Relaxed surfaces of Zn3B2O6 (Pnnm)

Miller indices refer to the conventional cell with roughly a = 4.5 Å, b = 5.5 Å, c = 8.4 Å. A slab's termination, or an adsorbate's site, needn't be the most stable one. Unless it was free, the lattice is the bulk crystal's, which may come from another functional.

A (011) slab (12 B, 36 O and 18 Zn atoms), relaxed in r2SCAN:
66
Lattice="4.5301 0 0 0 10.0393 0 0 0 26.271" pbc="T T F"
O 3.506 2 7.039
O 3.289 7.019 7.039
O 1.641 3.544 7.065
O 0.624 8.564 7.065
B 2.216 2.313 7.335
B 0.05 7.333 7.335
Zn 4.458 0.325 7.398
Zn 2.337 5.344 7.398
O 1.418 1.446 8.112
O 0.847 6.466 8.112
Zn 0.097 3.149 8.37
Zn 2.168 8.169 8.37
O 3.297 4.616 8.964
O 3.498 9.636 8.964
B 2.537 3.739 9.761
B 4.259 8.759 9.761
Zn 2.211 0.845 10
O 1.208 3.958 10.005
Zn 0.054 5.865 10
O 1.057 8.978 10.005
O 3.207 2.591 10.122
O 3.588 7.611 10.122
O 0.89 1.292 11.546
O 1.375 6.312 11.546
Zn 0.012 3.128 11.693
O 3.405 4.987 11.689
Zn 2.253 8.148 11.693
O 3.39 10.006 11.689
B 0.187 0.155 11.966
B 2.078 5.175 11.966
O 1.367 4.346 12.827
O 0.898 9.366 12.827
Zn 2.265 0.924 13.136
Zn 0 5.944 13.136
O 3.632 2.522 13.444
O 3.163 7.542 13.444
B 4.343 1.693 14.306
B 2.452 6.713 14.306
O 1.14 1.881 14.582
Zn 2.277 3.74 14.578
O 1.125 6.901 14.582
Zn 4.518 8.76 14.578
O 3.64 0.556 14.725
O 3.155 5.576 14.725
O 0.942 4.277 16.149
O 1.323 9.297 16.149
Zn 2.319 1.003 16.271
O 3.473 2.91 16.266
Zn 4.476 6.023 16.271
O 3.322 7.93 16.266
B 0.271 3.129 16.51
B 1.994 8.148 16.51
O 1.032 2.252 17.307
O 1.233 7.271 17.307
Zn 2.362 3.719 17.901
Zn 4.433 8.739 17.901
O 3.112 0.402 18.159
O 3.683 5.422 18.159
Zn 0.072 1.524 18.873
B 4.481 4.555 18.936
Zn 2.193 6.543 18.873
B 2.315 9.574 18.936
O 3.906 3.324 19.206
O 1.241 4.868 19.232
O 2.889 8.344 19.206
O 1.024 9.888 19.232

A (112) slab (16 B, 48 O and 24 Zn atoms), relaxed in r2SCAN:
88
Lattice="7.0963 0 0 -1.3125 10.9356 0 0 0 26.1299" pbc="T T F"
O 5.893 3.54 8.043
O 4.313 10.666 8.08
B 6.452 4.756 8.338
O 0.733 4.954 8.443
O 0.504 0.858 8.54
O 2.435 3.074 8.528
B 5.558 10.648 8.564
O 5.514 5.713 8.666
Zn 4.119 4.055 8.807
O 1.31 10.083 8.83
Zn 2.366 1.144 8.877
Zn 3.107 9.616 8.94
Zn 1.862 6.555 9.185
O -1.037 9.502 9.246
Zn 6.424 2.159 9.331
B 1.605 3.982 9.295
Zn 5.618 7.414 9.474
O 3.502 7.743 9.597
O 0.549 7.829 9.579
B 0.444 9.317 9.657
O 2.578 4.949 9.933
O 0.698 3.37 10.27
O 4.88 3.038 10.547
O 3.135 1.368 10.732
B 3.287 8.172 10.931
O 3.535 9.511 11.146
O 0.521 9.632 11.114
O 6.659 0.925 11.223
B 3.758 2.537 11.164
Zn 6.368 4.278 11.509
O 5.637 7.636 11.549
Zn 5.566 9.884 11.451
Zn 1.353 2.077 11.691
Zn 0.663 7.735 11.779
Zn 2.748 5.16 11.946
O 2.711 7.341 11.855
Zn 2.051 10.646 12.019
O 3.111 3.191 12.211
B 6.01 1.555 12.265
O 0.671 5.53 12.322
O 4.901 5.463 12.29
B 5.097 6.826 12.514
O 6.674 2.702 12.726
O 4.904 1.048 12.894
O 1.926 0.81 13.236
O -1.157 10.091 13.404
B 0.42 5.968 13.616
O 0.616 7.33 13.84
O 4.846 7.264 13.808
B 0.819 0.303 13.865
O 2.406 9.602 13.919
Zn 3.466 2.147 14.111
Zn 2.769 7.634 14.184
O 2.806 5.453 14.275
Zn 4.854 5.059 14.351
Zn 4.164 10.717 14.439
O -0.12 5.157 14.581
Zn -0.851 8.515 14.621
Zn -0.049 2.91 14.679
O 0.171 0.932 14.907
O 4.996 3.162 15.016
O 1.982 3.283 14.984
B 1.759 10.256 14.966
B 2.23 4.622 15.199
O 3.694 0.489 15.397
O 0.637 9.756 15.582
O 4.819 9.423 15.86
O 2.939 7.845 16.196
B 5.073 3.476 16.473
O 2.015 5.05 16.533
O 4.968 4.964 16.551
Zn -0.101 5.379 16.656
B 3.912 8.811 16.835
Zn -0.907 10.634 16.799
O 6.553 3.291 16.884
Zn 3.655 6.238 16.945
Zn 2.41 3.178 17.19
Zn 4.464 0.714 17.253
O 4.206 2.711 17.3
Zn 1.398 8.739 17.323
O 0.003 7.081 17.463
O 6.326 1 17.59
B -0.041 2.146 17.566
O 3.082 9.719 17.602
O 4.784 7.84 17.687
B -0.935 8.037 17.792
O 1.204 2.127 18.049
O -0.376 9.254 18.087

A (101) slab (12 B, 36 O and 18 Zn atoms), relaxed in r2SCAN:
66
Lattice="5.4622 0 0 0 9.5642 0 0 0 25.5735" pbc="T T F"
O 2.312 3.06 7.111
O 0.419 7.842 7.111
O 0.032 2.26 7.247
O 2.699 7.042 7.247
B 1.007 3.235 7.402
B 1.724 8.017 7.402
Zn 3.649 2.105 7.854
Zn 4.545 6.887 7.854
O 0.637 4.453 7.988
O 2.094 9.235 7.988
Zn 0.61 0.783 8.402
Zn 2.121 5.565 8.402
O 4.183 0.857 9.312
O 4.01 5.639 9.312
Zn 5.381 3.985 9.76
Zn 2.813 8.767 9.76
O 1.054 2.136 9.853
O 1.677 6.918 9.853
B 4.248 1.591 10.515
O 3.907 2.925 10.464
B 3.945 6.373 10.515
O 4.286 7.708 10.464
B 1.422 1.549 10.998
B 1.309 6.331 10.998
O 1.662 0.16 11.059
O 1.069 4.943 11.059
O 4.489 0.937 11.706
O 3.705 5.72 11.706
Zn 2.807 3.863 11.943
Zn 5.386 8.645 11.943
O 1.661 2.227 12.192
O 1.07 7.009 12.192
Zn 2.731 0.491 12.787
Zn 0 5.273 12.787
O 4.392 3.537 13.382
O 3.801 8.319 13.382
Zn 0.076 1.9 13.631
Zn 2.655 6.683 13.631
O 0.974 0.044 13.868
O 1.757 4.826 13.868
O 3.8 0.821 14.514
O 4.393 5.603 14.514
B 4.153 4.215 14.576
B 4.04 8.997 14.576
O 1.176 2.838 15.109
B 1.517 4.172 15.059
O 1.555 7.62 15.109
B 1.214 8.954 15.059
O 3.785 3.627 15.721
O 4.408 8.409 15.721
Zn 2.65 1.779 15.813
Zn 0.082 6.561 15.813
O 1.279 0.124 16.262
O 1.452 4.907 16.262
Zn 4.852 0.199 17.171
Zn 3.341 4.981 17.171
O 3.368 1.31 17.586
O 4.826 6.093 17.586
Zn 0.918 3.659 17.72
Zn 1.814 8.441 17.72
B 3.738 2.528 18.172
B 4.455 7.311 18.172
O 2.763 3.503 18.327
O 5.43 8.285 18.327
O 5.043 2.704 18.462
O 3.151 7.486 18.462

A (121) slab (20 B, 60 O and 30 Zn atoms), relaxed in r2SCAN:
110
Lattice="9.5642 0 0 -4.2914 9.6699 0 0 0 24.8656" pbc="T T F"
O 1.268 1.162 6.888
O -0.165 6.487 7.071
O 5.469 1.264 7.331
B 1.615 2.336 7.431
O 2.957 2.741 7.428
B 6.283 2.337 7.684
Zn 3.917 4.327 7.738
O 4.612 6.171 7.695
O 2.694 7.68 7.789
Zn -3.116 9.201 7.769
Zn 2.67 9.645 7.831
O 7.585 1.952 7.857
Zn 0.366 4.945 7.87
B -0.725 7.382 7.892
B 4.037 7.411 7.929
O 5.804 3.609 8.028
O -2.134 7.461 8.045
O 0.725 3.16 8.145
Zn 3.864 1.176 8.386
Zn 6.55 5.69 8.424
O 4.783 8.499 8.393
O -0.033 8.221 8.783
O 2.238 0.461 9.345
O -1.325 4.795 9.294
Zn -0.942 2.658 9.352
Zn 1.683 7.522 9.63
O 3.546 4.557 9.759
O 0.805 5.655 9.889
O 2.517 9.641 9.916
O 4.89 1.456 10.127
B -0.573 5.597 10.141
B 4.221 5.723 10.097
B 1.506 1.269 10.19
Zn 5.428 3.499 10.244
O 5.604 5.545 10.25
Zn -1.429 8.329 10.191
O 0.135 1.155 10.314
B 6.255 1.172 10.273
O 3.584 6.882 10.424
Zn 4.493 8.922 10.446
O 7.014 2.266 10.703
Zn 1.86 4.172 10.835
O 2.152 2.132 11.065
O -1.157 6.444 11.063
O -3.322 8.224 11.34
O 0.019 3.738 11.725
O 1.378 7.922 11.842
Zn 3.85 1.387 12.01
Zn 6.514 6.208 11.977
O -1.287 9.179 12.046
O 4.773 3.35 12.244
B -2.668 9.068 12.233
B 2.086 9.063 12.214
O 3.467 8.867 12.349
Zn 0.491 1.956 12.433
Zn 3.127 6.791 12.433
O 2.787 4.715 12.517
O 5.773 0.562 12.622
B -0.642 4.514 12.633
B 4.169 4.519 12.652
O 7.541 4.404 12.82
Zn 6.696 2.525 12.856
Zn -0.259 7.374 12.888
O 4.876 5.66 13.023
O 0.963 0.174 13.141
O 0.012 5.358 13.526
O 8.393 1.781 13.801
O -2.153 7.139 13.803
Zn 4.394 9.411 14.031
O 3.531 1.646 14.162
Zn 1.761 4.661 14.42
O 2.67 6.7 14.441
Zn 5.117 0.414 14.622
B 4.291 2.741 14.592
O 0.846 2.757 14.551
O 0.65 8.038 14.616
O 5.656 2.457 14.738
B -0.525 2.644 14.676
Zn -1.881 5.254 14.675
B -2.737 7.985 14.725
B 2.033 7.86 14.769
O 3.737 3.942 14.95
O 5.449 7.928 14.976
O 2.708 9.025 15.106
Zn 4.571 6.061 15.236
Zn 1.923 1.254 15.513
O -1.257 3.451 15.52
O -1.985 8.788 15.572
O 6.288 5.361 16.083
Zn -0.296 7.892 16.441
Zn 6.681 2.736 16.48
O 1.471 5.084 16.473
O 0.256 0.752 16.721
O 4.742 0.304 16.838
O -1.176 6.121 16.821
B 2.217 6.172 16.937
O 2.96 1.96 17.009
Zn 3.584 3.938 17.034
B -2.585 6.201 16.974
Zn -3.676 8.638 16.996
Zn -0.194 4.381 17.097
O 3.56 5.903 17.076
Zn 2.338 9.256 17.127
B 4.263 1.576 17.181
O 1.642 7.412 17.17
O 7.588 1.172 17.438
B -0.634 1.577 17.435
O 5.077 2.648 17.534
O -3.145 7.096 17.794
O -0.287 2.75 17.977
